Relaxed structures from a DFT study of self-trapped holes (a peroxide at charge +2) in amorphous In-Ga-Zn oxide (In:Ga:Zn = 10:1:1)

They can include metastable forms and reference structures, such as a clean host or a free molecule. Learned potentials proposed many of the starting structures, and made any amorphous part.

A periodic cell (Ga6In60O105Zn6), relaxed in r2SCAN:
177
Lattice="13.4252 0 0 0 13.4252 0 0 0 13.4252" pbc="T T T"
O 5.64 0.385 0.118
O 6.418 10.577 0.124
O 11.531 12.394 0.129
O 2.075 0.652 0.158
In 10.517 3.297 0.401
O 2.725 9.081 0.469
O 12.507 3.673 0.617
In 0.523 2.076 0.675
In 8.914 6.059 0.653
O 10.86 6.876 0.818
O 0.794 6.047 0.873
O 10.12 1.355 1.013
In 6.025 2.359 1.071
In 2.598 7.045 1.12
In 3.791 13.334 1.193
O 0.94 11.171 1.329
In 7.175 12.817 1.349
In 3.183 3.579 1.352
In 12.371 10.51 1.381
In 5.813 5.989 1.657
O 10.441 9.602 1.663
O 9.421 4.337 1.84
O 3.791 5.49 1.853
O 4.136 1.851 2.024
In 11.322 0.115 2.069
In 5.902 9.901 2.09
In 13.191 4.868 2.201
O 5.229 7.884 2.158
O 7.309 1.312 2.313
O 1.307 3.317 2.298
O 12.889 8.75 2.436
In 2.528 10.045 2.405
O 5.579 12.008 2.437
O 13.352 0.862 2.464
O 8.961 12.51 2.516
O 6.14 4.048 2.564
O 7.87 6.421 2.678
In 11.165 7.688 2.679
O 2.859 12.269 2.826
O 7.758 9.565 2.976
O 11.996 11.837 2.982
O 2.442 7.838 3.094
In 9.537 10.674 3.227
In 0.764 12.401 3.263
In 8.056 4.357 3.387
O 4.3 9.899 3.571
O 12.696 6.366 3.745
In 8.532 0.777 3.832
O 12.279 3.593 3.763
Ga 7.965 7.929 3.789
In 0.605 8.118 3.997
O 1.194 10.222 4.039
O 10.634 0.888 4.059
In 0.584 2.333 4.058
Zn 5.089 4.067 4.22
In 4.301 7.796 4.152
O 9.811 8.068 4.277
In 4.354 11.939 4.38
Zn 10.794 2.75 4.705
O 8.755 2.873 4.796
O 1.869 0.961 4.869
O 6.517 7.744 4.914
O 1.25 4.184 5.017
O 4.24 5.766 5.016
O 10.306 11.093 5.128
O 4.895 0.405 5.213
O 6.84 4.677 5.214
O 0.008 12.294 5.236
O 3.997 3.072 5.389
In 12.84 4.956 5.425
In 11.485 12.908 5.392
O 8.08 13.233 5.566
Ga 3.45 1.375 5.717
O 12.688 1.372 5.997
O 1.087 8.178 6.045
O 5.511 11.209 5.989
O 2.696 11.911 6
O 8.209 9.778 6.098
In 0.999 10.557 6.128
In 10.186 9.05 6.234
Ga 7.769 3.511 6.347
O 11.127 3.933 6.298
In 2.837 4.538 6.277
O 4.355 8.202 6.302
In 5.843 6.278 6.355
In 6.262 9.319 6.516
In 0.944 0.117 6.709
In 6.401 0.204 6.663
O 12.273 9.557 6.664
In 8.899 11.626 6.743
O 12.386 6.329 6.891
Ga 13.039 8.003 7.219
O 6.768 2.266 7.269
O 10.693 12.765 7.386
O 2.639 1.094 7.53
O 8.517 4.761 7.484
In 12.098 2.542 7.639
In 10.444 5.543 7.595
In 2.719 7.969 7.582
In 3.924 11.252 7.566
O 0.32 3.885 7.721
O 2.276 5.966 7.695
O 10.04 7.564 7.68
O 0.237 11.878 7.849
O 6.722 7.572 7.894
O 2.181 9.909 7.909
O 5.535 5.11 8.097
O 3.452 3.509 8.209
O 9.998 10.269 8.226
Zn 11.809 11.085 8.173
O 5.166 12.95 8.152
O 7.888 12.612 8.297
O 5.556 10.123 8.46
In 5.59 3.086 8.895
O 0.264 7.699 8.918
O 13.418 1.46 9.014
O 10.591 2.048 9.016
In 1.658 2.737 8.974
In 0.126 5.571 9.001
In 7.389 5.801 9.018
In 9.593 0.183 9.066
Zn 6.396 11.744 9.207
O 11.496 4.957 9.315
In 3.739 0.415 9.366
In 3.563 5.403 9.356
O 3.713 7.533 9.511
In 9.521 8.657 9.477
O 3.08 11.92 9.51
In 1.222 11.038 9.559
In 5.762 8.454 9.688
O 12.61 10.378 9.921
O 7.292 3.941 10.104
O 8.97 6.609 10.13
O 5.322 1.461 10.236
O 1.613 4.611 10.223
O 7.694 9.216 10.493
In 12.035 1.526 10.572
O 4.509 4.091 10.625
O 8.449 0.931 10.662
O 2.463 1.483 10.7
O 6.198 6.578 10.719
O 10.986 13.073 10.698
In 13.05 8.455 10.877
In 10.845 5.925 11.046
O 10.97 8.048 10.994
In 8.813 2.979 11.103
O 1.548 9.426 11.145
O 6.227 11.918 11.132
O 13.023 6.297 11.285
O 4.816 9.388 11.41
In 3.185 8.192 11.503
O 0.801 12.131 11.504
Zn 7.672 7.372 11.63
In 6.64 0.631 11.69
In 11.905 11.409 11.659
Zn 3.421 2.93 11.784
Ga 1.42 0.422 11.881
O 10.571 2.23 11.935
In 6.107 4.48 11.912
O 9.949 10.476 11.894
In 7.935 10.718 12.043
O 13.309 1.398 12.17
In 1.078 5.24 12.324
Ga 5.045 10.977 12.298
O 9.705 4.757 12.361
O 2.834 6.465 12.455
In 9.989 0.216 12.624
O 7.265 2.627 12.602
O 12.544 9.65 12.791
In 1.714 10.732 12.871
O 8.171 12.721 12.908
O 1.935 3.46 12.999
O 8.551 7.965 13.146
In 10.479 8.75 13.05
O 3.586 11.728 13.062
O 4.725 3.489 13.239
O 6.927 5.667 13.397

A periodic cell (Ga6In60O105Zn6, charge +2), relaxed in r2SCAN:
177
Lattice="13.4252 0 0 0 13.4252 0 0 0 13.4252" pbc="T T T"
O 5.626 0.392 0.11
O 6.395 10.568 0.118
O 11.463 12.369 0.136
O 2.062 0.662 0.198
In 10.459 3.285 0.355
O 12.448 3.672 0.598
In 8.857 6.064 0.587
O 2.765 9.126 0.551
In 0.507 2.106 0.661
O 0.705 6.105 0.845
O 10.78 6.876 0.793
O 10.1 1.342 1.032
In 5.98 2.341 1.087
In 2.484 7.107 1.225
In 3.761 13.32 1.248
In 3.175 3.605 1.372
In 12.361 10.566 1.415
O 0.928 11.203 1.363
In 7.132 12.81 1.351
O 10.407 9.662 1.555
O 9.257 4.303 1.693
In 5.711 5.962 1.66
O 3.689 5.528 1.927
O 4.093 1.858 2.038
In 5.77 9.896 2.047
In 11.359 0.17 2.099
In 13.093 4.913 2.159
O 5.196 7.856 2.25
O 7.273 1.321 2.308
O 1.269 3.412 2.252
O 5.483 12.033 2.389
O 13.365 0.929 2.475
O 12.812 8.837 2.502
In 2.46 10.107 2.514
O 8.869 12.509 2.545
O 6.053 4.044 2.563
O 7.809 6.388 2.626
In 11.117 7.715 2.628
O 2.821 12.322 2.924
O 7.604 9.597 2.968
O 12.009 11.889 3.028
In 9.426 10.629 3.096
O 2.289 7.962 3.181
In 8.003 4.326 3.342
In 0.736 12.509 3.39
O 12.551 6.425 3.649
O 4.29 9.919 3.615
Ga 7.835 7.915 3.668
In 8.561 0.857 3.779
O 12.234 3.608 3.774
In 0.629 2.478 4.003
O 10.637 0.854 4.062
O 9.676 8.257 4.093
O 1.137 10.352 4.141
In 4.175 7.801 4.201
In 0.399 8.325 4.19
Zn 4.97 4.015 4.252
In 4.48 11.912 4.415
O 8.819 2.932 4.774
Zn 10.918 2.657 4.893
O 1.135 4.274 5.032
O 6.542 7.742 4.968
O 1.612 1.015 5.051
O 4.186 5.787 5.115
O 10.068 11.06 5.071
O 6.74 4.588 5.158
O 4.768 0.412 5.258
In 12.715 5.145 5.329
O 3.779 3.046 5.364
O 13.315 12.468 5.388
In 11.292 12.859 5.474
O 8.152 0.109 5.638
Ga 3.282 1.33 5.795
O 6.208 11.32 5.79
O 1.323 7.357 5.868
In 10.25 9.067 6.019
O 12.677 9.332 6.032
O 2.928 11.682 5.956
In 0.963 10.781 6.195
O 12.179 1.444 6.274
Ga 7.737 3.464 6.276
O 11.156 4.158 6.346
In 2.696 4.555 6.329
In 5.87 6.194 6.341
O 4.282 8.398 6.281
In 8.455 11.62 6.441
O 0.153 6.733 6.514
In 6.314 9.292 6.499
In 6.329 0.26 6.64
O 11.03 7.146 6.614
O 8.392 9.591 6.82
In 0.528 0.411 6.964
O 6.736 2.27 7.255
O 8.371 4.788 7.385
Ga 12.443 8.127 7.44
O 10.548 12.401 7.476
O 2.502 1.017 7.597
In 2.714 7.943 7.579
In 10.231 5.588 7.67
In 3.823 11.145 7.69
In 12.005 2.883 7.847
O 0.444 3.921 7.768
O 2.347 5.952 7.88
O 6.63 7.537 7.861
O 1.994 9.834 7.905
O 0.204 11.937 7.962
O 5.537 5.108 8.147
O 10.92 9.347 8.149
O 5.083 12.875 8.081
O 3.482 3.462 8.23
O 7.847 12.562 8.248
Zn 11.801 11.153 8.349
O 5.523 10.135 8.389
In 5.594 3.071 8.886
In 9.542 0.122 9.013
O 13.368 1.512 8.974
In 0.336 5.627 9.019
In 7.39 5.841 9.035
O 13.387 7.709 8.956
O 10.477 2.067 9.112
In 1.702 2.739 9.056
O 11.635 4.886 9.142
Zn 6.362 11.767 9.18
In 3.716 0.37 9.356
In 3.683 5.4 9.416
O 9.35 6.63 9.379
O 3.722 7.572 9.549
In 5.746 8.468 9.627
In 1.2 11.003 9.647
O 3.077 11.843 9.585
In 9.602 8.807 9.728
O 12.611 10.383 10.02
O 7.352 3.964 10.077
O 5.355 1.391 10.161
O 1.719 4.597 10.302
O 7.665 9.203 10.455
In 12.02 1.435 10.582
O 8.445 0.827 10.671
O 2.485 1.449 10.726
O 4.583 4.045 10.662
O 6.258 6.613 10.686
O 10.97 13.018 10.668
In 10.934 5.814 10.922
In 8.866 2.888 10.957
In 13.024 8.427 10.973
O 10.944 7.893 11.128
O 6.216 11.897 11.11
O 13.073 6.237 11.234
O 1.538 9.388 11.208
O 4.901 9.327 11.463
In 3.212 8.194 11.566
O 9.918 10.345 11.578
O 0.798 12.117 11.558
In 6.616 0.614 11.681
In 11.91 11.419 11.713
Zn 3.422 2.951 11.809
Ga 1.443 0.402 11.925
O 10.566 2.19 11.942
In 6.196 4.381 11.935
Zn 7.194 7.523 11.995
In 7.919 10.709 12.028
O 13.325 1.392 12.148
O 9.672 4.78 12.211
Ga 5.032 10.98 12.288
In 1.123 5.254 12.355
In 9.943 0.215 12.638
O 7.306 2.6 12.559
O 2.851 6.496 12.557
O 12.48 9.632 12.822
In 1.734 10.729 12.935
O 8.175 12.644 12.93
O 1.946 3.456 13.016
In 10.447 8.735 13.047
O 3.583 11.757 13.035
O 8.465 8.062 13.183
O 4.744 3.528 13.278
O 6.825 5.806 13.334

A periodic cell (Ga6In60O105Zn6, charge +2), relaxed in HSE06:
177
Lattice="13.4252 0 0 0 13.4252 0 0 0 13.4252" pbc="T T T"
O 5.628 0.395 0.105
O 6.402 10.531 0.093
O 11.488 12.361 0.144
O 2.07 0.679 0.175
In 10.466 3.266 0.357
In 0.53 2.121 0.649
O 12.441 3.643 0.641
In 8.871 6.039 0.588
O 2.767 9.139 0.581
O 0.722 6.091 0.844
O 10.77 6.88 0.843
O 10.151 1.329 1.073
In 5.971 2.335 1.089
In 2.479 7.123 1.207
In 3.752 13.325 1.237
In 3.185 3.625 1.339
In 7.121 12.829 1.349
In 12.372 10.557 1.428
O 0.934 11.177 1.355
O 10.42 9.676 1.577
O 9.24 4.273 1.673
In 5.732 5.967 1.659
O 3.709 5.547 1.854
O 4.082 1.868 2.008
In 5.787 9.899 2.043
In 11.434 0.197 2.129
O 1.293 3.428 2.24
In 13.106 4.91 2.156
O 7.29 1.336 2.295
O 5.248 7.851 2.279
O 5.487 12.025 2.371
O 13.417 0.939 2.472
O 12.791 8.843 2.55
In 2.462 10.109 2.516
O 6.056 4.047 2.56
O 7.827 6.365 2.634
O 8.819 12.489 2.556
In 11.118 7.709 2.665
O 2.822 12.326 2.917
O 7.612 9.575 2.957
O 12.067 11.909 3.015
In 9.406 10.625 3.094
O 2.303 7.954 3.178
In 8.005 4.309 3.333
In 0.753 12.506 3.408
O 12.563 6.397 3.645
O 4.293 9.923 3.589
Ga 7.836 7.899 3.668
In 8.574 0.845 3.763
O 12.275 3.588 3.793
In 0.678 2.493 3.986
O 10.639 0.829 4.08
O 9.674 8.249 4.106
In 4.189 7.805 4.186
In 0.424 8.328 4.187
O 1.153 10.345 4.155
Zn 4.991 4.012 4.267
In 4.478 11.899 4.415
O 8.825 2.933 4.769
Zn 10.94 2.646 4.905
O 6.553 7.735 4.974
O 1.602 1.027 5.058
O 1.159 4.259 5.062
O 4.205 5.787 5.112
O 10.059 11.071 5.062
O 6.758 4.588 5.158
O 4.747 0.392 5.272
In 12.745 5.126 5.328
O 3.79 3.036 5.371
O 13.318 12.471 5.399
In 11.297 12.851 5.502
O 8.098 0.104 5.602
Ga 3.271 1.327 5.797
O 6.185 11.297 5.774
O 1.274 7.369 5.881
In 10.229 9.08 6.03
O 2.933 11.654 5.958
O 12.669 9.355 6.067
In 0.962 10.781 6.206
O 12.165 1.431 6.313
Ga 7.748 3.469 6.277
In 2.732 4.556 6.325
In 5.884 6.193 6.332
O 4.279 8.39 6.254
O 11.184 4.17 6.36
In 8.413 11.627 6.4
O 0.133 6.742 6.505
In 6.302 9.285 6.489
In 6.312 0.286 6.642
O 10.995 7.176 6.636
O 8.369 9.611 6.773
In 0.517 0.414 6.978
O 6.73 2.284 7.254
O 8.389 4.781 7.396
Ga 12.42 8.132 7.445
O 10.549 12.414 7.484
O 2.486 1.024 7.594
In 2.726 7.945 7.552
In 10.237 5.596 7.671
In 3.819 11.155 7.695
O 0.419 3.928 7.803
In 12 2.88 7.866
O 2.355 5.958 7.852
O 6.623 7.534 7.851
O 2 9.823 7.909
O 0.206 11.935 7.966
O 5.546 5.102 8.134
O 5.079 12.889 8.08
O 3.475 3.463 8.236
O 10.884 9.357 8.173
O 7.848 12.56 8.213
O 5.511 10.133 8.377
Zn 11.794 11.148 8.351
In 5.599 3.082 8.895
In 9.529 0.119 9.011
O 13.361 1.524 8.998
In 0.32 5.635 9.025
In 7.389 5.84 9.031
O 13.344 7.697 8.965
O 10.493 2.049 9.128
In 1.687 2.757 9.058
O 11.619 4.906 9.149
Zn 6.365 11.773 9.162
In 3.699 0.384 9.339
In 3.68 5.399 9.387
O 9.341 6.632 9.381
O 3.733 7.564 9.517
In 5.761 8.477 9.616
O 3.052 11.867 9.556
In 1.192 11.006 9.651
In 9.599 8.789 9.753
O 12.611 10.39 10.038
O 7.355 3.978 10.093
O 5.317 1.411 10.163
O 1.72 4.627 10.287
O 7.673 9.229 10.454
O 8.374 0.852 10.589
In 11.997 1.408 10.595
O 2.468 1.456 10.709
O 4.587 4.078 10.658
O 6.274 6.645 10.663
O 10.936 13.006 10.7
In 10.93 5.819 10.922
In 8.843 2.864 10.97
In 13.007 8.43 10.979
O 10.935 7.889 11.148
O 6.219 11.902 11.106
O 13.067 6.243 11.245
O 1.524 9.39 11.215
O 4.869 9.341 11.424
In 3.199 8.198 11.495
O 9.905 10.334 11.629
O 0.817 12.113 11.563
In 6.601 0.623 11.668
In 11.888 11.397 11.728
Zn 3.425 2.949 11.787
Ga 1.43 0.408 11.912
In 6.192 4.368 11.939
O 10.521 2.142 11.964
Zn 7.198 7.516 12.001
In 7.919 10.743 12.015
O 13.315 1.395 12.148
O 9.71 4.762 12.217
In 1.137 5.281 12.341
Ga 5.038 10.97 12.281
O 7.291 2.591 12.547
O 2.821 6.549 12.535
In 9.971 0.189 12.706
O 12.457 9.618 12.832
In 1.754 10.729 12.939
O 8.174 12.672 12.924
O 1.946 3.48 12.998
O 3.596 11.75 13.037
In 10.443 8.723 13.08
O 8.492 8 13.182
O 4.749 3.504 13.261
O 6.826 5.788 13.33

A periodic cell (Ga6In60O105Zn6), relaxed in HSE06:
177
Lattice="13.4252 0 0 0 13.4252 0 0 0 13.4252" pbc="T T T"
O 5.638 0.389 0.12
O 2.083 0.676 0.135
O 6.419 10.542 0.106
O 11.552 12.397 0.133
In 10.52 3.28 0.404
O 2.723 9.096 0.492
In 0.544 2.095 0.662
O 12.496 3.65 0.66
In 8.921 6.037 0.654
O 0.8 6.043 0.863
O 10.843 6.884 0.869
O 10.163 1.343 1.048
In 6.02 2.359 1.069
In 2.584 7.063 1.103
In 3.777 13.351 1.175
In 3.195 3.605 1.316
O 0.948 11.157 1.322
In 12.383 10.499 1.392
In 7.168 12.843 1.357
In 5.826 5.992 1.652
O 10.454 9.614 1.69
O 9.393 4.305 1.814
O 3.804 5.515 1.78
O 4.126 1.869 1.99
In 11.391 0.139 2.089
In 5.927 9.901 2.089
In 13.201 4.873 2.195
O 5.288 7.879 2.192
O 7.314 1.326 2.321
O 1.331 3.346 2.279
In 2.536 10.049 2.405
O 5.605 11.993 2.436
O 13.402 0.874 2.459
O 12.877 8.761 2.485
O 8.924 12.5 2.528
O 6.135 4.053 2.558
O 7.886 6.396 2.685
In 11.166 7.698 2.709
O 2.87 12.28 2.816
O 7.769 9.546 2.979
O 12.044 11.853 2.959
O 2.458 7.825 3.091
In 9.518 10.68 3.227
In 0.778 12.39 3.264
In 8.051 4.336 3.374
O 4.305 9.901 3.54
O 12.728 6.349 3.733
In 8.546 0.764 3.829
O 12.313 3.575 3.778
Ga 7.97 7.908 3.785
In 0.637 2.356 4.025
In 0.631 8.11 3.994
O 1.224 10.215 4.043
O 10.644 0.865 4.077
In 4.32 7.803 4.14
Zn 5.106 4.061 4.235
O 9.81 8.052 4.293
In 4.362 11.931 4.367
Zn 10.816 2.731 4.721
O 8.765 2.879 4.789
O 1.863 0.974 4.871
O 6.537 7.739 4.927
O 4.259 5.764 5.009
O 1.254 4.167 5.054
O 10.296 11.107 5.115
O 4.885 0.384 5.235
O 6.852 4.673 5.21
O 0.007 12.281 5.225
O 3.996 3.062 5.388
In 12.846 4.943 5.423
In 11.493 12.904 5.429
O 8.059 13.244 5.565
Ga 3.446 1.369 5.723
O 1.074 8.19 6.042
O 5.459 11.16 5.975
O 2.677 11.917 6.008
O 12.677 1.32 6.068
O 8.202 9.799 6.116
In 1 10.553 6.126
In 10.166 9.05 6.242
Ga 7.781 3.52 6.345
O 11.149 3.914 6.313
In 2.861 4.538 6.269
In 5.853 6.275 6.346
O 4.362 8.192 6.275
In 6.263 9.312 6.516
In 0.959 0.092 6.69
In 6.405 0.243 6.673
O 12.249 9.542 6.67
In 8.896 11.638 6.738
O 12.36 6.334 6.843
Ga 13.027 7.99 7.209
O 6.765 2.287 7.27
O 10.673 12.744 7.4
O 2.623 1.097 7.525
O 8.525 4.761 7.488
In 2.736 7.972 7.549
In 10.448 5.542 7.576
In 3.92 11.253 7.553
In 12.11 2.529 7.667
O 2.312 5.977 7.662
O 10.015 7.552 7.665
O 0.3 3.901 7.761
O 0.237 11.863 7.842
O 6.707 7.565 7.891
O 2.183 9.896 7.904
O 5.546 5.101 8.084
O 5.164 12.952 8.134
O 3.445 3.509 8.211
O 9.987 10.248 8.232
Zn 11.801 11.057 8.175
O 7.892 12.613 8.29
O 5.553 10.119 8.453
In 5.596 3.098 8.908
O 0.213 7.68 8.918
O 10.607 2.02 9.03
In 1.651 2.757 8.981
In 0.098 5.571 9.032
In 7.383 5.801 9.017
In 9.579 0.182 9.081
O 13.412 1.506 9.081
Zn 6.388 11.748 9.196
In 3.728 0.422 9.338
O 11.474 4.996 9.312
In 3.563 5.404 9.329
O 3.716 7.529 9.484
In 9.51 8.639 9.461
O 3.061 11.937 9.467
In 1.217 11.043 9.555
In 5.769 8.46 9.682
O 12.609 10.392 9.944
O 7.29 3.956 10.123
O 8.96 6.614 10.121
O 5.304 1.461 10.218
O 1.618 4.646 10.214
O 7.702 9.225 10.497
O 8.39 0.959 10.611
In 12.008 1.503 10.602
O 4.511 4.117 10.617
O 2.464 1.484 10.686
O 6.202 6.597 10.707
O 10.95 13.062 10.733
In 13.026 8.46 10.878
In 10.824 5.941 11.04
O 10.95 8.057 11.002
In 8.785 2.962 11.129
O 6.23 11.918 11.134
O 1.526 9.428 11.152
O 13.008 6.303 11.292
In 3.168 8.202 11.441
O 4.79 9.397 11.383
O 0.827 12.132 11.504
Zn 7.681 7.386 11.618
In 6.624 0.637 11.683
In 11.878 11.392 11.677
Zn 3.42 2.935 11.764
Ga 1.413 0.432 11.866
In 6.099 4.489 11.912
O 10.527 2.192 11.961
O 9.929 10.486 11.966
In 7.927 10.741 12.038
O 13.305 1.401 12.18
In 1.09 5.273 12.311
Ga 5.049 10.965 12.297
O 9.731 4.746 12.357
O 2.805 6.518 12.439
O 7.243 2.621 12.602
In 10.001 0.188 12.684
O 12.509 9.638 12.804
In 1.734 10.741 12.872
O 8.161 12.747 12.912
O 1.932 3.489 12.982
O 8.569 7.919 13.149
In 10.464 8.747 13.082
O 3.598 11.729 13.062
O 4.728 3.479 13.22
O 6.928 5.65 13.398

A periodic cell (Ga6In60O105Zn6), relaxed in r2SCAN:
177
Lattice="13.4252 0 0 0 13.4252 0 0 0 13.4252" pbc="T T T"
O 5.65 0.384 0.104
O 6.436 10.548 0.109
O 11.544 12.385 0.13
O 2.097 0.65 0.157
In 10.51 3.282 0.378
O 2.751 9.096 0.509
O 12.498 3.664 0.609
In 8.922 6.046 0.621
In 0.538 2.081 0.653
O 0.808 6.046 0.848
O 10.857 6.868 0.816
O 10.129 1.339 1.016
In 6.031 2.344 1.07
In 2.597 7.062 1.127
In 3.801 13.313 1.2
In 3.201 3.583 1.328
O 0.95 11.178 1.327
In 7.166 12.799 1.342
In 12.388 10.517 1.391
O 10.451 9.609 1.647
In 5.81 5.973 1.662
O 9.357 4.307 1.768
O 3.787 5.493 1.842
O 4.136 1.847 2.008
In 11.367 0.131 2.066
In 5.87 9.889 2.074
O 1.318 3.335 2.249
In 13.188 4.883 2.174
O 5.219 7.866 2.159
O 7.302 1.296 2.308
In 2.499 10.051 2.439
O 5.541 12.002 2.399
O 13.385 0.876 2.461
O 12.892 8.762 2.46
O 8.938 12.499 2.505
O 6.131 4.037 2.557
O 7.878 6.405 2.67
In 11.164 7.698 2.668
O 2.846 12.287 2.846
O 7.726 9.558 2.966
O 12.024 11.852 2.992
O 2.41 7.839 3.119
In 9.506 10.663 3.191
In 0.763 12.415 3.328
In 8.056 4.338 3.376
O 4.293 9.887 3.574
O 12.273 3.574 3.741
O 12.653 6.375 3.717
In 8.548 0.781 3.812
Ga 7.952 7.921 3.773
O 10.64 0.874 4.035
In 0.623 2.381 4.008
In 0.583 8.142 4.051
O 1.162 10.26 4.063
Zn 5.067 4.028 4.236
In 4.278 7.776 4.156
O 9.801 8.107 4.254
In 4.341 11.919 4.395
Zn 10.859 2.69 4.797
O 8.787 2.87 4.778
O 1.242 4.266 4.911
O 6.507 7.729 4.903
O 1.766 0.991 4.968
O 4.228 5.742 5.025
O 10.259 11.119 5.097
O 4.854 0.404 5.221
O 6.817 4.641 5.191
O 13.412 12.36 5.305
O 3.923 3.035 5.37
In 12.803 4.967 5.367
In 11.445 12.918 5.406
O 8.079 13.247 5.553
Ga 3.394 1.333 5.766
O 5.563 11.22 5.977
O 2.737 11.85 5.965
O 12.503 1.424 6.083
O 0.971 8.207 6.097
O 8.217 9.749 6.119
In 10.227 9.155 6.165
In 0.966 10.601 6.17
Ga 7.808 3.518 6.319
O 11.112 3.997 6.317
In 2.771 4.502 6.265
In 5.84 6.254 6.343
O 4.329 8.195 6.305
In 6.25 9.308 6.482
In 6.391 0.222 6.637
O 12.31 9.704 6.662
In 8.847 11.627 6.745
In 0.765 0.25 6.832
O 12.575 6.216 6.961
O 6.8 2.276 7.252
Ga 12.805 8.028 7.288
O 8.55 4.822 7.385
O 10.664 12.728 7.395
In 2.634 7.979 7.548
O 2.605 1.054 7.574
O 0.483 3.808 7.631
O 10.649 7.728 7.622
In 3.927 11.242 7.559
In 12.072 2.704 7.732
In 10.471 5.62 7.708
O 2.299 5.958 7.694
O 6.771 7.565 7.854
O 2.182 9.928 7.929
O 0.239 11.937 7.924
O 5.573 5.114 8.106
O 5.157 12.955 8.129
O 3.502 3.487 8.2
Zn 11.797 11.099 8.198
O 9.953 10.289 8.26
O 7.869 12.644 8.287
O 5.58 10.126 8.441
In 5.615 3.072 8.877
In 0.259 5.571 8.851
O 0.246 7.729 8.917
O 13.406 1.48 8.993
In 1.706 2.716 8.992
In 7.445 5.786 8.993
In 9.603 0.163 9.064
O 10.55 2.065 9.074
Zn 6.39 11.761 9.187
O 11.681 4.787 9.273
In 3.622 5.395 9.324
In 3.753 0.384 9.386
O 3.751 7.53 9.473
In 9.605 8.638 9.476
O 9.332 6.451 9.588
In 5.804 8.44 9.626
In 1.238 11.032 9.578
O 3.126 11.882 9.551
O 12.609 10.354 9.932
O 7.342 3.925 10.068
O 5.343 1.449 10.233
O 1.663 4.623 10.193
O 7.744 9.124 10.512
In 12.048 1.497 10.575
O 4.561 4.095 10.621
O 8.468 0.886 10.673
O 2.483 1.471 10.706
O 6.314 6.574 10.678
O 11.002 13.053 10.698
In 13.058 8.433 10.884
In 8.872 2.938 11.026
In 10.953 5.841 10.975
O 10.954 7.98 11.029
O 6.249 11.886 11.117
O 1.568 9.416 11.156
O 13.053 6.301 11.297
In 3.208 8.182 11.449
O 4.9 9.311 11.43
O 0.814 12.116 11.513
In 6.656 0.618 11.688
In 11.925 11.395 11.666
Zn 3.458 2.934 11.769
Ga 1.444 0.402 11.888
O 10.59 2.207 11.943
In 6.175 4.425 11.904
Zn 7.386 7.5 11.881
O 9.967 10.452 11.873
In 7.958 10.714 12.018
O 13.335 1.386 12.159
O 9.716 4.77 12.286
In 1.123 5.25 12.293
Ga 5.062 10.941 12.28
O 2.863 6.485 12.456
In 9.996 0.196 12.632
O 7.313 2.628 12.581
O 12.55 9.631 12.796
In 1.737 10.714 12.885
O 8.178 12.7 12.908
O 1.962 3.46 12.969
In 10.493 8.733 13.045
O 3.609 11.717 13.031
O 4.761 3.488 13.232
O 8.543 7.989 13.201
O 6.9 5.747 13.347
